Relaxed structures from a DFT study of these cases:
- an O vacancy with added H near the interface of amorphous SiO2 on amorphous InGaZnO4
- an O vacancy near the interface of amorphous SiO2 on amorphous InGaZnO4

They can include metastable forms and reference structures, such as a clean host or a free molecule. Learned potentials proposed many of the starting structures, and made any amorphous part.

A periodic cell (Ga20HIn20O149Si35Zn20, charge +1), relaxed in r2SCAN:
245
Lattice="11 0 0 0 11 0 0 0 26.3236" pbc="T T T"
Si 9.322 10.084 0.125
O 4.759 10.284 0.086
O 7.63 9.967 0.216
O 6.724 1.889 0.377
O 9.771 0.554 0.466
O 1.572 7.47 0.529
Zn 8.842 2.151 0.595
O 4.655 3.742 0.562
Zn 0.464 5.787 0.597
Ga 6.284 0.161 0.748
O 2.176 2.5 0.751
O 2.107 10.419 0.831
In 5.422 5.786 0.928
O 9.558 6.02 1.014
O 6.657 7.46 1.162
O 10.022 9.037 1.181
In 8.645 7.578 1.908
Ga 0.941 8.732 1.903
Zn 3.022 3.876 1.987
In 1.904 1 2.219
O 9.069 3.228 2.183
O 1.083 4.729 2.203
O 6.061 10.806 2.518
O 4.327 5.401 2.689
Zn 4.627 9.392 2.716
O 2.734 8.463 2.847
Ga 10.711 3.608 2.868
O 10.987 7.483 3.097
O 6.028 2.844 3.2
O 0.751 10.255 3.158
O 0.477 2.024 3.37
O 3.515 10.942 3.362
Zn 7.881 2.466 3.455
O 3.168 2.556 3.48
O 8.179 8.557 3.685
Ga 5.574 4.515 3.807
Zn 3.692 6.996 3.751
O 7.037 5.631 3.913
Zn 0.833 5.91 3.891
Zn 7.415 10.294 3.883
In 5.041 1.217 4.04
Ga 2.256 9.834 4.172
O 8.567 0.835 4.256
O 5.156 8.234 4.274
O 10.389 4.526 4.508
In 10.651 0.611 4.688
In 9.975 8.163 4.801
O 2.439 6.141 4.942
Zn 6.851 7.41 4.872
Ga 2.569 2.22 5.198
O 6.181 10.909 5.314
O 1.758 0.58 5.446
In 8.434 4.939 5.359
O 4.802 4.605 5.484
O 7.296 3.175 5.642
O 2.677 9.014 5.729
O 10.61 9.825 5.766
O 8.598 6.954 5.862
O 4.268 1.902 5.967
Zn 5.041 9.322 5.99
O 0.205 6.981 6.125
O 10.09 1.872 6.338
O 1.887 3.567 6.328
Zn 10.881 3.655 6.328
Ga 3.181 5 6.292
In 7.9 1.236 6.377
Ga 1.904 7.529 6.52
Ga 5.666 3.529 6.773
O 6.23 7.95 6.952
O 9.454 4.763 7.291
In 2.035 10.492 7.281
O 3.044 6.406 7.454
Ga 10.029 6.603 7.537
O 8.21 10.501 7.47
Zn 10.069 9.81 7.631
O 4.258 10.176 7.593
Ga 4.536 0.995 7.704
O 6.158 1.87 7.691
O 6.588 4.897 7.781
O 4.021 3.925 7.931
Ga 7.547 8.832 7.878
O 1.569 8.611 8.18
O 2.769 1.285 8.31
Zn 10.362 1.653 8.336
O 9.236 8.108 8.299
Ga 2.398 3.084 8.445
Zn 5.684 6.625 8.367
O 0.337 0 8.458
O 8.493 2.215 8.554
Ga 8.024 4.031 8.618
O 0.562 3.227 8.785
O 0.402 6.139 8.812
In 2.32 6.972 9.409
Ga 6.842 1.512 9.519
O 4.388 7.648 9.488
O 6.848 9.123 9.579
O 5.055 0.732 9.732
Ga 10.849 4.66 9.716
Zn 4.848 4.157 9.833
In 4.771 9.638 9.761
O 9.009 4.942 9.906
Zn 0.857 9.612 9.943
O 6.616 3.322 10.099
O 3.109 3.1 10.282
O 6.335 6.157 10.484
O 3.542 5.601 10.615
O 2.76 10.102 10.638
In 2.998 1.125 10.762
O 10.228 10.338 10.783
In 8.306 9.631 10.916
O 7.617 0.75 11.042
O 1.367 8.001 11.095
Ga 7.988 5.84 11.186
Ga 4.82 6.828 11.32
O 0.644 4.936 11.381
O 9.645 2.586 11.477
Ga 10.412 0.92 11.729
Zn 2.514 4.318 11.662
O 8.995 7.278 11.697
O 1.162 1.513 11.894
In 7.607 2.756 12.006
O 4.761 8.67 11.952
In 0.127 6.892 12.348
H 7.799 4.724 12.383
Zn 10.712 3.746 12.622
In 2.683 9.046 12.637
O 3.553 0.883 12.818
O 5.622 2.654 12.771
O 7.57 9.42 12.843
O 4.586 6.198 13.123
O 9.887 0.035 13.362
Si 4.939 1.349 13.546
O 2.075 7.069 13.505
Ga 5.733 9.158 13.512
O 5.923 0.079 13.619
Zn 7.883 0.209 13.631
O 2.854 4.383 13.574
O 10.235 5.428 13.611
Zn 8.502 7.873 13.585
O 10.409 8.381 13.697
O 1.319 10.229 13.808
Si 3.184 5.98 13.917
In 1.738 1.406 13.958
O 8.215 2.085 14.039
O 10.889 2.586 14.132
Si 10.759 9.881 14.144
O 6.589 7.758 14.442
In 4.959 3.945 14.484
O 4.037 9.24 14.483
O 4.507 2.005 14.944
Si 9.497 2.506 14.977
O 6.489 5.075 15.028
Si 9.757 5.417 15.156
O 8.593 6.567 15.309
O 3.55 5.863 15.536
Si 6.925 6.536 15.458
O 9.156 3.982 15.552
O 10.304 10.013 15.699
O 1.86 1.825 15.906
O 10.995 5.75 16.121
Si 4.063 9.646 16.073
O 9.721 1.523 16.232
O 5.383 10.545 16.292
O 7.87 10.776 16.505
O 2.76 10.449 16.568
Si 9.473 10.995 16.679
O 4.438 3.857 16.865
Si 3.534 5.218 17.046
O 6.539 6.948 16.97
O 4.278 8.362 17.013
Si 2.396 0.949 17.122
Si 6.481 0.216 17.24
O 6.249 1.827 17.289
O 2.037 4.906 17.54
Si 0.523 5.51 17.616
Si 4.914 2.593 17.826
O 3.696 1.555 17.899
Si 5.268 7.41 17.858
O 4.326 6.112 18.127
O 9.916 10.728 18.198
O 1.276 0.858 18.281
O 0.56 6.98 18.289
O 10.564 4.527 18.469
O 6.433 10.65 18.755
Si 10.899 0.681 19.078
O 5.856 8.11 19.198
O 10.064 2.055 19.271
O 5.288 3.21 19.273
O 2.585 8.072 19.599
Si 1.132 7.368 19.737
Si 10.338 3.562 19.754
Si 5.881 9.612 19.863
O 4.336 9.914 20.256
O 3.125 4.057 20.436
O 0.22 0.031 20.511
O 0.154 8.402 20.5
Si 4.712 3.883 20.617
O 1.295 6.018 20.596
O 0.67 3.492 20.655
O 9.129 4.11 20.702
O 5.305 5.375 20.848
Si 3.326 8.806 20.845
Si 1.761 4.567 21.107
O 6.707 9.741 21.237
Si 0.604 9.716 21.351
O 4.07 7.652 21.723
O 2.188 9.583 21.686
O 5.02 2.98 21.919
Si 5.026 6.395 22.073
Si 8.843 3.957 22.29
O 7.568 3.011 22.538
O 6.48 6.949 22.459
O 1.904 4.683 22.704
O 6.082 0.814 22.84
O 10.858 9.777 22.761
Si 6.763 10.347 22.763
O 8.909 8.024 22.856
Si 6.121 2.414 22.959
O 10.185 3.42 23.012
O 8.546 5.396 23.037
O 8.35 10.591 23.052
Si 7.863 6.87 23.245
O 4.362 5.529 23.301
Si 9.439 9.463 23.419
O 6.115 9.365 23.849
Si 2.918 5.041 23.898
O 5.755 2.877 24.477
Si 10.585 3.428 24.588
O 2.375 6.338 24.719
O 0.747 2.336 24.845
O 2.974 3.684 24.8
O 7.599 6.921 24.855
O 9.673 9.432 25.008
O 2.846 9.075 25.09
O 3.003 0.911 25.152
O 10.92 4.918 25.19
O 9.144 3.16 25.326
Si 2.257 2.357 25.452
In 8.722 5.258 25.648
Si 2.768 7.56 25.714
In 6.201 8.451 25.653
Si 3.16 10.46 25.917
Si 5.944 3.203 26.055
O 4.324 7.263 26.185
O 6.878 4.54 26.279

A periodic cell (Ga20HIn20O149Si35Zn20, charge +2, net moment 1 μB), relaxed in r2SCAN:
245
Lattice="11 0 0 0 11 0 0 0 26.3236" pbc="T T T"
Si 9.323 10.079 0.106
O 4.726 10.258 0.143
O 7.63 9.962 0.201
O 6.729 1.881 0.392
O 9.78 0.543 0.465
O 1.573 7.46 0.505
Zn 8.841 2.135 0.578
O 4.656 3.733 0.57
Zn 0.471 5.785 0.557
Ga 6.281 0.151 0.728
O 2.159 2.495 0.735
O 2.053 10.396 0.806
In 5.426 5.782 0.902
O 9.567 6.005 1.005
O 6.667 7.451 1.151
O 10.023 9.03 1.16
Ga 0.928 8.752 1.849
Zn 3.022 3.88 1.946
In 8.656 7.57 1.893
In 1.862 1.004 2.181
O 9.075 3.222 2.161
O 1.09 4.742 2.182
O 6.055 10.838 2.505
Zn 4.596 9.426 2.615
O 4.312 5.427 2.661
Ga 10.71 3.631 2.837
O 2.704 8.481 2.808
O 10.977 7.505 3.075
O 0.719 10.276 3.143
O 6.036 2.879 3.19
O 3.489 10.967 3.305
O 0.494 2.064 3.382
Zn 7.879 2.473 3.425
O 3.178 2.583 3.448
Zn 3.684 7.024 3.698
O 8.183 8.585 3.662
Ga 5.559 4.548 3.772
Zn 0.835 5.936 3.841
O 7.019 5.673 3.883
Zn 7.399 10.319 3.853
In 5.012 1.253 3.985
Ga 2.245 9.85 4.119
O 5.135 8.284 4.195
O 8.558 0.851 4.251
O 10.373 4.563 4.47
In 10.64 0.628 4.662
Zn 6.838 7.461 4.801
In 9.985 8.198 4.776
O 2.425 6.188 4.929
Ga 2.531 2.255 5.144
In 8.419 4.98 5.305
O 6.164 10.965 5.284
O 1.745 0.609 5.416
O 4.777 4.641 5.444
O 7.292 3.212 5.644
O 2.673 9.06 5.689
O 8.607 6.99 5.847
O 10.597 9.856 5.774
O 4.235 1.944 5.929
Zn 5.016 9.392 5.894
O 0.224 7.026 6.118
Ga 3.149 5.006 6.25
O 10.087 1.881 6.324
O 1.847 3.6 6.283
Zn 10.848 3.67 6.26
In 7.883 1.25 6.36
Ga 1.938 7.559 6.466
Ga 5.634 3.548 6.716
O 6.188 8.001 6.839
O 9.435 4.79 7.248
In 1.983 10.527 7.234
O 3.194 6.485 7.388
Ga 10.014 6.634 7.488
O 4.232 10.193 7.544
O 8.149 10.506 7.495
Ga 4.493 1.014 7.635
O 6.104 1.901 7.65
Zn 10.014 9.84 7.62
O 6.491 4.956 7.731
Ga 7.511 8.791 7.842
O 3.959 3.982 7.898
Zn 5.297 6.648 7.976
O 1.605 8.632 8.157
O 2.746 1.299 8.289
Zn 10.345 1.692 8.318
O 9.213 8.118 8.29
Ga 2.382 3.097 8.444
O 0.306 0.008 8.459
O 8.455 2.253 8.485
Ga 7.975 4.082 8.508
O 0.554 3.241 8.809
O 0.413 6.148 8.764
In 2.305 7.011 9.376
Ga 6.777 1.6 9.453
O 4.411 7.616 9.488
O 6.81 9.1 9.548
O 5.044 0.722 9.702
Ga 10.797 4.692 9.675
In 4.733 9.624 9.653
Zn 4.868 4.273 9.792
O 8.957 4.978 9.82
Zn 0.875 9.654 9.923
O 6.608 3.381 10.018
O 3.15 3.118 10.259
O 3.419 5.653 10.618
O 6.216 5.943 10.715
O 2.796 10.123 10.658
In 3.079 1.148 10.774
In 8.213 9.918 10.757
O 10.22 10.348 10.792
O 7.561 0.882 10.988
O 1.378 8.05 11.088
Ga 7.881 5.548 11.224
O 9.722 2.559 11.446
O 0.536 4.974 11.369
Ga 4.745 6.761 11.384
Zn 2.449 4.297 11.593
Ga 10.488 0.908 11.752
O 1.213 1.575 11.936
In 7.682 2.819 11.97
O 4.729 8.532 12.044
O 8.984 6.697 12.113
In 0.237 6.886 12.35
Zn 10.91 3.616 12.601
O 5.685 2.676 12.712
In 2.703 9.062 12.664
O 7.545 9.451 12.677
O 3.606 0.912 12.842
H 9.433 5.737 13.157
O 4.441 5.82 13.174
O 9.887 0.042 13.366
Si 4.998 1.411 13.537
O 2.349 4.311 13.509
O 2.071 7.039 13.531
Zn 8.492 7.989 13.51
Ga 5.751 9.184 13.513
Zn 7.905 0.224 13.631
O 10.408 8.398 13.591
O 5.959 0.11 13.65
O 10.177 5.349 13.754
O 1.33 10.258 13.788
Si 2.982 5.761 13.941
In 1.816 1.493 13.998
O 8.231 2.109 14.04
Si 10.779 9.881 14.118
O 10.894 2.589 14.185
In 5.171 4.053 14.414
O 6.739 7.871 14.496
O 4.064 9.26 14.482
O 4.575 2.16 14.897
O 6.694 5.195 14.904
Si 9.499 2.483 15.015
Si 9.749 5.362 15.371
O 3.455 5.629 15.524
Si 7.043 6.62 15.51
O 8.707 6.598 15.533
O 9.142 3.922 15.694
O 10.311 9.938 15.67
O 1.939 1.876 15.943
O 0.117 5.612 16.146
Si 4.072 9.653 16.079
O 9.74 1.447 16.219
O 5.398 10.539 16.302
O 7.896 10.699 16.51
O 2.772 10.468 16.553
Si 9.5 10.922 16.674
O 4.57 3.828 16.925
O 6.497 6.931 16.981
O 4.255 8.346 16.99
Si 2.442 0.963 17.149
Si 3.547 5.089 17.077
Si 6.519 0.165 17.257
O 6.323 1.779 17.316
O 2.079 4.735 17.629
Si 0.6 5.408 17.675
O 3.763 1.526 17.918
Si 4.999 2.55 17.872
Si 5.216 7.391 17.863
O 4.275 6.095 18.102
O 9.978 10.668 18.18
O 1.308 0.872 18.289
O 0.652 6.906 18.275
O 10.563 4.486 18.495
O 6.46 10.588 18.762
Si 10.929 0.645 19.073
O 5.808 8.075 19.206
O 10.068 2.002 19.27
O 5.358 3.141 19.332
O 2.626 8.049 19.607
Si 1.185 7.322 19.735
Si 10.335 3.506 19.773
Si 5.88 9.575 19.878
O 4.345 9.908 20.28
O 3.136 3.967 20.419
O 0.187 8.347 20.485
O 0.25 10.982 20.495
Si 4.722 3.835 20.639
O 1.349 5.965 20.582
O 0.671 3.448 20.666
O 9.116 4.054 20.703
O 5.277 5.345 20.848
Si 3.345 8.787 20.865
Si 1.786 4.507 21.098
O 6.715 9.693 21.245
Si 0.617 9.668 21.343
O 4.085 7.636 21.744
O 2.195 9.546 21.703
O 5.007 2.962 21.963
Si 5.033 6.368 22.078
Si 8.838 3.92 22.294
O 6.495 6.916 22.442
O 7.563 2.981 22.557
O 1.935 4.638 22.693
O 10.855 9.743 22.741
O 6.078 0.784 22.837
O 8.914 7.996 22.85
Si 6.762 10.319 22.763
Si 6.119 2.381 22.977
O 10.188 3.386 23.002
O 8.556 5.365 23.034
O 8.347 10.564 23.051
Si 7.873 6.839 23.235
O 4.383 5.509 23.317
Si 9.44 9.437 23.407
Si 2.933 5.015 23.892
O 6.101 9.347 23.853
O 5.751 2.835 24.497
Si 10.589 3.404 24.575
O 2.378 6.314 24.705
O 0.751 2.31 24.827
O 2.984 3.664 24.803
O 7.604 6.894 24.845
O 9.677 9.42 24.996
O 2.848 9.059 25.074
O 3.007 0.89 25.158
O 10.924 4.895 25.174
O 9.147 3.142 25.315
Si 2.257 2.338 25.437
In 8.727 5.236 25.64
In 6.217 8.423 25.639
Si 2.771 7.541 25.691
Si 3.14 10.437 25.914
Si 5.944 3.188 26.064
O 4.328 7.253 26.168
O 6.879 4.525 26.276

A periodic cell (Ga20HIn20O149Si35Zn20, net moment 1 μB), relaxed in r2SCAN:
245
Lattice="11 0 0 0 11 0 0 0 26.3236" pbc="T T T"
Si 9.316 10.079 0.113
O 4.748 10.299 0.087
O 7.624 9.978 0.183
O 9.77 0.553 0.428
O 6.728 1.898 0.376
O 1.56 7.478 0.515
Zn 8.844 2.149 0.611
O 4.645 3.744 0.57
Zn 0.469 5.785 0.596
Ga 6.284 0.17 0.739
O 2.162 2.51 0.742
O 2.092 10.433 0.817
In 5.417 5.799 0.941
O 9.568 6.017 1.017
O 6.671 7.462 1.159
O 10.007 9.04 1.179
In 8.658 7.563 1.943
Ga 0.926 8.732 1.905
Zn 3.017 3.886 1.989
In 1.902 1.01 2.213
O 9.068 3.231 2.187
O 1.089 4.741 2.203
O 6.075 10.819 2.506
O 4.316 5.408 2.691
Zn 4.633 9.4 2.681
O 2.706 8.465 2.833
Ga 10.712 3.62 2.867
O 10.965 7.486 3.095
O 6.039 2.867 3.185
O 0.743 10.262 3.157
O 3.522 10.946 3.329
O 0.478 2.034 3.363
Zn 7.89 2.48 3.487
O 3.177 2.558 3.472
Zn 3.686 7.01 3.734
O 8.185 8.563 3.711
Ga 5.584 4.534 3.799
O 7.047 5.656 3.914
Zn 0.827 5.924 3.903
Zn 7.418 10.305 3.878
In 5.043 1.237 4.017
O 5.15 8.248 4.224
Ga 2.264 9.845 4.153
O 8.579 0.833 4.261
O 10.393 4.54 4.505
In 10.662 0.614 4.687
In 9.992 8.187 4.82
Zn 6.851 7.43 4.859
O 2.443 6.159 4.952
Ga 2.581 2.234 5.194
O 6.173 10.929 5.296
O 1.781 0.588 5.431
In 8.434 4.949 5.364
O 4.81 4.611 5.473
O 7.307 3.168 5.635
O 2.713 9.034 5.71
O 10.646 9.838 5.796
O 8.634 6.962 5.9
Zn 5.033 9.361 5.935
O 4.282 1.92 5.971
O 0.246 7.001 6.128
O 10.109 1.867 6.339
O 1.885 3.581 6.309
Zn 10.883 3.656 6.314
Ga 3.183 4.989 6.278
In 7.912 1.224 6.386
Ga 1.958 7.541 6.506
Ga 5.66 3.505 6.756
O 6.21 7.959 6.862
O 9.459 4.751 7.295
In 2.045 10.502 7.264
O 3.217 6.458 7.415
Ga 10.033 6.609 7.512
O 8.182 10.46 7.463
O 4.274 10.165 7.593
Ga 4.561 0.98 7.709
O 6.172 1.86 7.697
Zn 10.05 9.824 7.651
O 6.538 4.9 7.769
O 4.011 3.957 7.929
Ga 7.535 8.766 7.863
Zn 5.332 6.607 8.025
O 1.632 8.602 8.172
O 2.804 1.281 8.33
Zn 10.396 1.66 8.33
O 9.244 8.101 8.328
O 8.514 2.194 8.543
Ga 2.433 3.084 8.485
O 0.362 10.992 8.456
Ga 7.991 4.024 8.602
O 0.593 3.218 8.804
O 0.441 6.114 8.755
In 2.317 6.975 9.414
Ga 6.892 1.462 9.529
O 4.423 7.597 9.502
O 6.858 9.061 9.574
Ga 10.82 4.662 9.676
In 4.792 9.592 9.739
O 5.116 0.685 9.75
Zn 4.929 4.223 9.849
O 8.981 4.967 9.876
Zn 0.914 9.636 9.942
O 6.674 3.284 10.06
O 3.196 3.1 10.29
O 3.455 5.622 10.647
O 6.248 5.917 10.696
O 2.83 10.092 10.684
In 3.07 1.122 10.783
O 10.257 10.318 10.756
In 8.377 9.5 10.867
O 7.703 0.73 11.083
O 1.364 8.023 11.095
Ga 7.982 5.825 11.197
O 0.583 4.974 11.339
O 9.715 2.617 11.432
Ga 4.779 6.753 11.366
Zn 2.441 4.277 11.613
Ga 10.438 0.927 11.664
O 8.971 7.292 11.673
O 1.191 1.513 11.852
In 7.686 2.812 11.943
O 4.735 8.529 12.036
In 0.126 6.9 12.329
H 7.932 4.709 12.431
Zn 10.754 3.776 12.636
O 5.684 2.693 12.678
In 2.671 9.017 12.669
O 7.537 9.399 12.782
O 3.573 1.01 12.863
O 4.484 5.867 13.198
O 9.886 0.067 13.301
Zn 7.868 0.268 13.335
Si 4.996 1.437 13.537
O 2.463 4.303 13.538
O 2.07 7.038 13.502
Ga 5.74 9.176 13.519
O 5.915 0.111 13.583
O 10.227 5.466 13.618
Zn 8.507 7.906 13.586
O 10.406 8.421 13.648
O 1.321 10.271 13.793
In 1.742 1.501 13.926
Si 3.003 5.798 13.942
O 8.201 2.109 13.984
O 10.868 2.591 14.132
Si 10.755 9.926 14.097
In 5.154 4.076 14.332
O 6.607 7.755 14.448
O 4.043 9.266 14.488
O 4.679 2.18 14.923
Si 9.461 2.515 14.95
O 6.55 5.136 15.227
Si 9.771 5.431 15.167
O 8.656 6.629 15.371
O 9.139 3.999 15.525
O 3.421 5.729 15.541
Si 6.991 6.617 15.543
O 10.282 10.04 15.649
O 1.961 1.871 15.879
O 0.036 5.695 16.124
Si 4.056 9.673 16.074
O 9.661 1.534 16.213
O 5.368 10.585 16.287
O 2.743 10.46 16.569
O 7.863 10.728 16.572
Si 9.456 10.997 16.656
O 4.446 3.833 16.948
O 6.591 7.095 17.03
O 4.268 8.388 17.015
Si 2.426 0.977 17.107
Si 3.521 5.157 17.069
Si 6.475 0.208 17.261
O 6.287 1.821 17.334
O 2.036 4.874 17.636
Si 0.527 5.482 17.636
O 3.738 1.513 17.913
Si 4.942 2.575 17.86
Si 5.251 7.44 17.87
O 4.335 6.121 18.08
O 1.281 0.941 18.247
O 9.964 10.727 18.158
O 0.543 6.965 18.287
O 10.536 4.52 18.478
O 6.377 10.632 18.772
Si 10.921 0.69 19.046
O 10.054 2.039 19.279
O 5.306 3.155 19.331
O 5.776 8.108 19.254
O 2.564 8.077 19.603
Si 1.114 7.363 19.732
Si 10.32 3.548 19.758
Si 5.833 9.616 19.896
O 4.296 9.928 20.312
O 3.115 4.043 20.434
O 0.268 0.019 20.464
O 0.126 8.39 20.493
Si 4.699 3.862 20.638
O 1.288 6.015 20.593
O 0.654 3.493 20.66
O 9.103 4.086 20.701
O 5.29 5.358 20.855
Si 3.299 8.792 20.866
Si 1.754 4.563 21.103
Si 0.582 9.708 21.337
O 6.682 9.751 21.254
O 4.044 7.631 21.729
O 2.151 9.541 21.72
O 4.98 2.98 21.96
Si 5.016 6.385 22.076
Si 8.819 3.946 22.29
O 6.469 6.951 22.447
O 7.54 3.005 22.542
O 1.903 4.686 22.698
O 10.805 9.813 22.724
O 8.89 8.027 22.842
Si 6.726 10.345 22.785
O 6.049 0.814 22.866
Si 6.096 2.413 22.982
O 10.161 3.411 23.011
O 8.533 5.396 23.011
O 8.309 10.588 23.088
Si 7.852 6.866 23.236
O 4.363 5.524 23.309
Si 9.412 9.464 23.418
Si 2.911 5.046 23.898
O 6.07 9.351 23.852
O 5.742 2.884 24.495
Si 10.573 3.431 24.587
O 2.371 6.352 24.705
O 0.74 2.341 24.831
O 2.963 3.692 24.799
O 7.595 6.915 24.843
O 9.678 9.413 25
O 2.995 0.92 25.14
O 2.842 9.084 25.083
O 10.915 4.923 25.176
O 9.139 3.165 25.335
Si 2.247 2.363 25.448
In 8.715 5.262 25.665
Si 2.761 7.569 25.709
In 6.199 8.448 25.661
Si 3.152 10.471 25.912
Si 5.938 3.211 26.072
O 4.315 7.269 26.185
O 6.868 4.55 26.284

A periodic cell (Ga20HIn20O149Si35Zn20, charge +3), relaxed in r2SCAN:
245
Lattice="11 0 0 0 11 0 0 0 26.3236" pbc="T T T"
Si 9.37 10.101 0.051
O 4.783 10.287 0.132
O 7.685 9.99 0.24
O 9.876 0.562 0.336
O 6.788 1.907 0.447
Zn 8.933 2.135 0.439
Zn 0.539 5.824 0.472
O 1.624 7.508 0.506
O 4.705 3.75 0.586
Ga 6.322 0.167 0.748
O 2.175 2.541 0.709
O 2.128 10.427 0.828
In 5.478 5.795 0.923
O 9.641 6.065 0.918
O 10.111 9.09 1.113
O 6.696 7.48 1.155
In 8.729 7.629 1.771
Ga 0.958 8.81 1.813
O 9.16 3.334 1.947
Zn 3.039 3.925 1.922
O 1.139 4.827 2.147
In 1.916 1.062 2.171
O 6.063 10.85 2.534
Zn 4.618 9.456 2.648
Ga 10.744 3.715 2.747
O 4.312 5.469 2.678
O 2.78 8.514 2.809
Zn 7.867 2.614 3.083
O 0.006 7.605 3.092
O 0.735 10.338 3.117
O 6.021 2.897 3.222
O 0.499 2.139 3.301
O 3.185 2.612 3.425
O 3.521 10.996 3.379
O 8.204 8.679 3.486
O 7.043 5.616 3.702
Zn 3.675 7.041 3.739
Ga 5.534 4.561 3.795
Zn 0.846 6.014 3.802
Zn 7.561 10.45 3.776
In 5.059 1.259 4.026
O 8.546 1.103 4.08
Ga 2.245 9.864 4.083
O 5.154 8.313 4.314
O 10.362 4.631 4.388
Zn 6.881 7.461 4.41
In 10.607 0.725 4.555
In 9.91 8.265 4.76
O 2.403 6.226 4.972
Ga 2.506 2.29 5.113
O 6.38 0.03 5.328
In 8.419 5.051 5.255
O 1.638 0.69 5.407
O 4.81 4.743 5.494
O 7.252 3.384 5.719
O 8.398 7.074 5.685
O 2.296 9.101 5.681
O 9.901 10.093 5.663
O 4.211 1.961 5.892
Zn 5.345 9.426 5.955
O 0.152 7.119 6.089
In 7.913 1.414 6.241
Zn 10.838 3.764 6.174
O 10.06 1.966 6.256
O 1.825 3.637 6.256
Ga 3.139 5.025 6.272
Ga 1.89 7.554 6.521
Ga 5.654 3.64 6.782
O 9.459 4.87 7.211
In 1.937 10.586 7.199
O 4.126 10.265 7.282
O 3.164 6.499 7.442
O 6.056 8.247 7.415
Ga 10.055 6.644 7.49
Ga 4.517 1.06 7.578
O 6.14 1.946 7.597
Zn 9.815 10.062 7.578
O 3.951 4.005 7.888
O 6.414 4.944 8.004
Zn 5.205 6.594 8.06
O 9.325 8.217 8.103
O 7.862 10.626 8.15
Zn 10.44 1.798 8.248
O 1.683 8.654 8.223
Ga 7.574 8.756 8.245
O 2.771 1.336 8.315
O 0.248 0.041 8.362
O 8.547 2.262 8.439
Ga 2.423 3.143 8.505
Ga 7.894 3.99 8.72
O 0.395 6.201 8.778
O 0.597 3.302 8.897
Ga 7.015 1.19 9.227
In 4.493 9.541 9.297
O 5.148 0.498 9.478
In 2.259 7.02 9.49
O 4.432 7.572 9.621
Ga 10.739 4.767 9.688
O 8.862 5.142 9.845
Zn 5.054 4.15 9.901
Zn 0.849 9.645 9.888
O 6.733 3.082 10.072
O 7.5 8.252 10.09
O 3.308 3.109 10.296
O 2.746 10.106 10.451
Ga 7.737 6.468 10.625
In 3.141 1.102 10.683
O 3.276 5.675 10.736
O 7.534 0.589 10.926
O 6.118 5.695 10.892
O 10.378 10.458 10.868
O 1.36 8.082 11.193
In 8.457 9.791 11.186
O 0.49 5 11.366
O 9.696 2.535 11.51
Ga 4.667 6.659 11.515
Zn 2.355 4.205 11.588
Ga 10.658 0.975 11.922
In 7.652 2.422 11.914
O 1.392 1.671 12.035
O 8.766 6.791 12.133
O 4.727 8.405 12.185
O 3.879 0.407 12.503
In 0.348 6.867 12.539
H 9.004 5.965 12.612
In 2.784 9.238 12.626
Zn 10.702 3.778 12.659
O 5.743 2.498 12.787
O 7.598 9.419 13.035
O 4.397 5.56 13.207
O 9.874 0.034 13.404
Si 4.947 1.182 13.421
O 2.227 4.194 13.553
O 2.136 6.947 13.621
O 10.408 8.414 13.636
O 10.177 5.419 13.687
Ga 5.721 9.088 13.653
O 1.356 10.29 13.756
O 5.964 0.05 13.938
Zn 8.518 7.921 13.858
Si 2.95 5.622 13.996
Zn 7.904 0.13 14.125
In 1.899 1.91 14.132
O 8.209 2.083 14.066
Si 10.836 9.905 14.135
O 10.85 2.586 14.152
In 5.136 3.876 14.421
O 4.073 2.053 14.519
O 6.568 7.654 14.547
O 4.018 9.231 14.556
Si 9.479 2.495 15.023
O 6.644 4.974 15.037
Si 9.776 5.378 15.269
O 8.636 6.555 15.47
O 9.161 3.951 15.65
O 3.448 5.479 15.552
Si 6.954 6.442 15.558
O 10.364 9.969 15.698
O 1.782 1.759 16.118
O 0.096 5.656 16.124
O 9.71 1.475 16.241
Si 4.017 9.524 16.162
O 5.375 10.355 16.439
O 7.899 10.704 16.379
O 2.74 10.35 16.671
Si 9.518 10.939 16.678
O 4.491 3.644 16.885
O 4.207 8.158 16.989
Si 3.518 4.956 17.103
O 6.495 6.781 17.051
Si 6.53 0.066 17.263
Si 2.376 0.831 17.268
O 6.255 1.671 17.288
O 2.027 4.663 17.623
Si 0.573 5.404 17.651
Si 4.951 2.434 17.916
Si 5.193 7.258 17.897
O 3.725 1.407 17.993
O 4.283 5.928 18.133
O 9.878 10.683 18.207
O 0.687 6.893 18.257
O 1.288 0.699 18.447
O 10.51 4.504 18.46
O 6.634 10.49 18.76
Si 10.849 0.611 19.148
O 5.795 8.01 19.202
O 10.059 2.015 19.266
O 5.347 3.093 19.331
O 2.67 8.074 19.547
Si 10.315 3.529 19.746
Si 1.245 7.32 19.703
Si 5.94 9.514 19.859
O 4.409 9.926 20.204
O 3.141 3.879 20.456
O 0.239 8.327 20.464
O 0.66 3.492 20.622
Si 4.732 3.808 20.65
O 1.464 5.974 20.552
O 0.058 10.95 20.591
O 9.097 4.075 20.679
O 5.245 5.34 20.814
Si 3.378 8.833 20.799
Si 1.803 4.5 21.092
O 6.741 9.635 21.241
Si 0.623 9.644 21.346
O 2.226 9.629 21.602
O 4.102 7.679 21.7
O 5.069 2.968 21.98
Si 5.022 6.387 22.033
Si 8.86 3.921 22.274
O 6.494 6.899 22.403
O 7.621 2.945 22.562
O 1.923 4.65 22.693
Si 6.826 10.303 22.738
O 6.135 0.765 22.816
O 8.916 7.96 22.807
O 10.938 9.613 22.789
O 10.249 3.423 22.93
Si 6.175 2.36 22.984
O 8.547 5.346 23.042
O 8.423 10.542 22.979
Si 7.861 6.825 23.213
O 4.37 5.544 23.279
Si 9.471 9.383 23.373
Si 2.937 5.043 23.877
O 6.184 9.348 23.853
O 5.814 2.799 24.517
Si 10.645 3.43 24.502
O 2.398 6.34 24.713
O 0.798 2.331 24.776
O 3.028 3.696 24.792
O 7.599 6.891 24.826
O 9.634 9.356 24.971
O 10.974 4.907 25.129
O 2.903 9.09 25.076
O 3.051 0.92 25.161
O 9.18 3.167 25.203
Si 2.292 2.369 25.413
In 8.764 5.239 25.593
In 6.245 8.434 25.635
Si 2.821 7.569 25.687
Si 3.197 10.468 25.913
Si 5.993 3.199 26.075
O 4.371 7.261 26.166
O 6.927 4.535 26.279
